Relaxed structures: R3m InSe(0001) on Pnma BaCO3(100)

7 cells of InSe(0001) on 2 of BaCO3(100), with [41-50] along [011]; the film is strained by +0.0% and −3.2% in the plane and +1.2% along its normal. The learned potential PET-MAD placed the film on the substrate, for up to three pairs of terminations. DFT then relaxed up to 6 Å on each side of the interface, with the rest of the substrate held and the rest of the film rigid, and the same atoms of each slab alone.

The interface (24 Ba, 24 C, 42 In, 72 O and 42 Se atoms), relaxed in r2SCAN+rVV10:
204
Lattice="5.3228 8.9186 0 -5.3228 8.9186 0 0 0 56" pbc="T T F"
O 0.221 1.583 6.703
C 1.335 2.238 6.685
O 1.337 3.523 6.699
O -2.877 10.498 6.728
O 0.221 10.501 6.703
O 2.446 10.498 6.728
C 1.334 11.156 6.685
O 1.337 12.441 6.699
Ba -1.329 3.58 7.551
Ba -1.329 12.498 7.551
Ba -3.996 8.274 7.651
Ba 1.326 8.274 7.651
O -2.451 6.088 8.52
O -0.217 6.087 8.53
O 2.872 6.088 8.52
C -1.334 6.724 8.548
C 3.989 6.724 8.548
O -1.333 8.019 8.538
O 3.99 8.019 8.538
O -0.217 15.006 8.53
O 0.215 2.82 9.74
C -3.991 11.1 9.737
C 1.332 11.1 9.737
O -2.874 11.738 9.745
O 0.215 11.739 9.74
O 2.448 11.738 9.745
O -3.991 9.806 9.782
O 1.331 9.806 9.782
Ba 1.333 5.201 10.662
Ba 1.332 14.119 10.662
Ba -1.332 9.661 10.765
Ba 3.991 9.661 10.765
O -1.331 5.343 11.715
O -1.331 14.261 11.715
C -1.331 6.636 11.764
O -2.452 7.284 11.765
O -0.21 7.284 11.765
O 2.871 7.284 11.765
C -1.331 15.555 11.764
O -0.21 16.203 11.765
O 0.21 1.635 12.822
C 1.331 2.283 12.822
O -2.871 10.553 12.822
O 0.21 10.553 12.822
O 2.452 10.553 12.822
C 1.331 11.201 12.822
O 1.331 3.576 12.871
O 1.331 12.495 12.871
Ba -3.992 8.171 13.835
Ba 1.331 8.171 13.835
Ba -1.331 3.711 13.887
Ba -1.331 12.63 13.887
O -2.452 6.094 14.901
O -0.21 6.094 14.901
O 2.871 6.094 14.901
C -1.331 6.742 14.9
C 3.992 6.742 14.9
O -1.331 8.036 14.851
O 3.992 8.036 14.851
O -0.21 15.012 14.901
O 0.21 2.825 15.957
O -3.992 9.802 16.007
O 1.331 9.802 16.007
C -3.992 11.095 15.958
C 1.331 11.095 15.958
O -2.871 11.743 15.957
O 0.21 11.743 15.957
O 2.452 11.743 15.957
Ba 1.331 5.207 16.971
Ba -1.331 9.667 17.023
Ba 3.992 9.667 17.023
Ba 1.331 14.126 16.971
O -1.331 5.343 17.987
C -1.331 6.636 18.036
O -2.452 7.284 18.037
O -0.21 7.284 18.037
O 2.871 7.284 18.037
O -1.331 14.261 17.987
C -1.331 15.555 18.036
O -0.21 16.203 18.037
O 0.21 1.635 19.093
C 1.331 2.283 19.094
O -2.871 10.553 19.093
O 0.21 10.553 19.093
O 2.452 10.553 19.093
C 1.331 11.201 19.094
O 1.331 3.568 19.154
O 1.331 12.487 19.155
Ba -3.99 8.177 20.107
Ba 1.332 8.174 20.094
Ba -1.323 3.701 20.191
Ba -1.337 12.622 20.186
O -2.44 6.093 21.047
O -0.208 6.104 21.112
O 2.872 6.104 21.123
C -1.328 6.741 21.092
C 3.992 6.741 21.109
O -1.329 8.035 21.065
O 3.995 8.035 21.087
O -0.219 15.011 21.062
O 0.21 2.808 22.326
C 1.341 11.039 22.286
C -3.993 11.089 22.312
O -2.875 11.728 22.306
O 0.224 11.681 22.265
O 2.46 11.676 22.284
O 1.337 9.748 22.364
O -3.992 9.795 22.356
Ba 1.333 14.148 23.189
Ba 1.327 5.289 23.261
Ba 4.004 9.548 23.273
Ba -1.332 9.568 23.251
O -2.454 7.275 23.898
C -1.346 6.625 24.043
O -0.198 16.151 23.956
O -1.343 5.339 24.06
O -0.239 7.286 24.143
O -1.342 14.232 24.088
C -1.318 15.517 24.09
O 2.908 7.279 24.181
Se -1.202 3.057 26.815
Se 1.813 5.609 26.847
Se 1.059 9.453 26.791
Se -2.731 10.704 26.822
Se 0.336 13.268 26.83
Se 4.878 8.189 26.878
Se -1.98 6.892 26.957
In 2.6 7.771 28.113
In 1.861 11.57 28.138
In -1.938 12.858 28.116
In 0.329 1.399 28.171
In -0.42 5.188 28.164
In -1.166 9.047 28.166
In 1.078 15.402 28.181
In 0.341 1.386 30.944
In -0.421 5.194 30.936
In 2.611 7.75 30.915
In -1.179 9.033 30.942
In 1.86 11.572 30.928
In -1.942 12.846 30.919
In 1.09 15.393 30.945
Se -1.208 3.063 32.233
Se 1.833 5.611 32.233
Se -1.969 6.885 32.233
Se 1.073 9.433 32.233
Se -2.729 10.708 32.233
Se 0.312 13.256 32.233
Se -0.448 17.078 32.233
Se 1.069 3.483 35.376
Se -2.733 4.757 35.376
Se 0.309 7.305 35.376
Se -3.493 8.579 35.376
Se 3.35 9.853 35.376
Se -0.451 11.127 35.376
Se -1.212 14.95 35.376
In -1.189 3.074 36.681
In 1.853 5.622 36.681
In -1.949 6.896 36.681
In 1.092 9.444 36.681
In -2.71 10.718 36.681
In 0.332 13.266 36.681
In -0.429 17.088 36.681
In -1.185 3.079 39.467
In 1.856 5.628 39.467
In -1.946 6.902 39.467
In 1.096 9.45 39.467
In -2.706 10.724 39.467
In 0.335 13.272 39.467
In -0.425 17.094 39.467
Se 1.073 3.488 40.771
Se -2.729 4.762 40.771
Se 0.312 7.31 40.771
Se -3.49 8.584 40.771
Se 3.354 9.858 40.771
Se -0.448 11.132 40.771
Se -1.208 14.954 40.771
Se 0.309 1.359 43.914
Se -0.451 5.182 43.914
Se 2.59 7.73 43.914
Se -1.212 9.004 43.914
Se 1.83 11.552 43.914
Se -1.972 12.826 43.914
Se 1.069 15.374 43.914
In 1.092 3.498 45.218
In -2.71 4.772 45.218
In 0.332 7.321 45.218
In -3.47 8.595 45.218
In 3.373 9.869 45.218
In -0.428 11.143 45.218
In -1.189 14.965 45.218
In 1.094 3.499 48.009
In -2.708 4.773 48.009
In 0.333 7.321 48.009
In -3.469 8.595 48.009
In 3.375 9.869 48.009
In -0.427 11.143 48.009
In -1.188 14.966 48.009
Se 0.309 1.36 49.313
Se -0.451 5.183 49.313
Se 2.59 7.731 49.313
Se -1.212 9.005 49.313
Se 1.83 11.553 49.313
Se -1.972 12.827 49.313
Se 1.069 15.375 49.313

The strained slab of R3m InSe(0001) alone (42 In and 42 Se atoms), relaxed in r2SCAN+rVV10:
84
Lattice="5.3228 8.9186 0 -5.3228 8.9186 0 0 0 35.84" pbc="T T F"
Se -1.201 3.058 6.685
Se 1.84 5.606 6.683
Se -1.962 6.88 6.683
Se 1.081 9.428 6.684
Se -2.721 10.701 6.685
Se 0.32 13.251 6.684
Se -0.442 17.074 6.683
In 0.344 1.373 7.989
In -0.417 5.197 7.988
In 2.625 7.745 7.988
In -1.176 9.018 7.989
In 1.864 11.568 7.988
In -1.938 12.841 7.988
In 1.104 15.391 7.988
In 0.345 1.377 10.775
In -0.416 5.199 10.775
In 2.626 7.747 10.775
In -1.176 9.021 10.775
In 1.866 11.57 10.775
In -1.936 12.844 10.775
In 1.105 15.392 10.775
Se -1.2 3.06 12.077
Se 1.841 5.608 12.077
Se -1.961 6.882 12.077
Se 1.081 9.43 12.077
Se -2.721 10.704 12.077
Se 0.32 13.253 12.077
Se -0.44 17.075 12.077
Se 1.077 3.48 15.22
Se -2.725 4.754 15.22
Se 0.317 7.302 15.22
Se -3.485 8.576 15.22
Se 3.358 9.85 15.22
Se -0.444 11.124 15.22
Se -1.204 14.946 15.22
In -1.181 3.07 16.524
In 1.861 5.619 16.524
In -1.941 6.893 16.524
In 1.1 9.441 16.524
In -2.702 10.715 16.524
In 0.34 13.263 16.524
In -0.421 17.085 16.524
In -1.177 3.076 19.31
In 1.864 5.624 19.31
In -1.938 6.898 19.31
In 1.104 9.447 19.31
In -2.698 10.721 19.31
In 0.343 13.269 19.31
In -0.417 17.091 19.31
Se 1.081 3.485 20.614
Se -2.721 4.759 20.614
Se 0.32 7.307 20.614
Se -3.482 8.581 20.614
Se 3.362 9.855 20.614
Se -0.44 11.129 20.614
Se -1.2 14.951 20.614
Se 0.317 1.356 23.757
Se -0.444 5.178 23.757
Se 2.598 7.727 23.757
Se -1.204 9.001 23.757
Se 1.838 11.549 23.757
Se -1.964 12.823 23.757
Se 1.077 15.371 23.757
In 1.1 3.495 25.062
In -2.702 4.769 25.062
In 0.34 7.317 25.062
In -3.462 8.591 25.062
In 3.381 9.866 25.062
In -0.421 11.14 25.062
In -1.181 14.962 25.062
In 1.101 3.496 27.852
In -2.7 4.77 27.852
In 0.341 7.318 27.852
In -3.461 8.592 27.852
In 3.383 9.866 27.852
In -0.419 11.14 27.852
In -1.18 14.962 27.852
Se 0.317 1.357 29.157
Se -0.444 5.179 29.157
Se 2.598 7.728 29.157
Se -1.204 9.002 29.157
Se 1.838 11.55 29.157
Se -1.964 12.824 29.157
Se 1.077 15.372 29.157
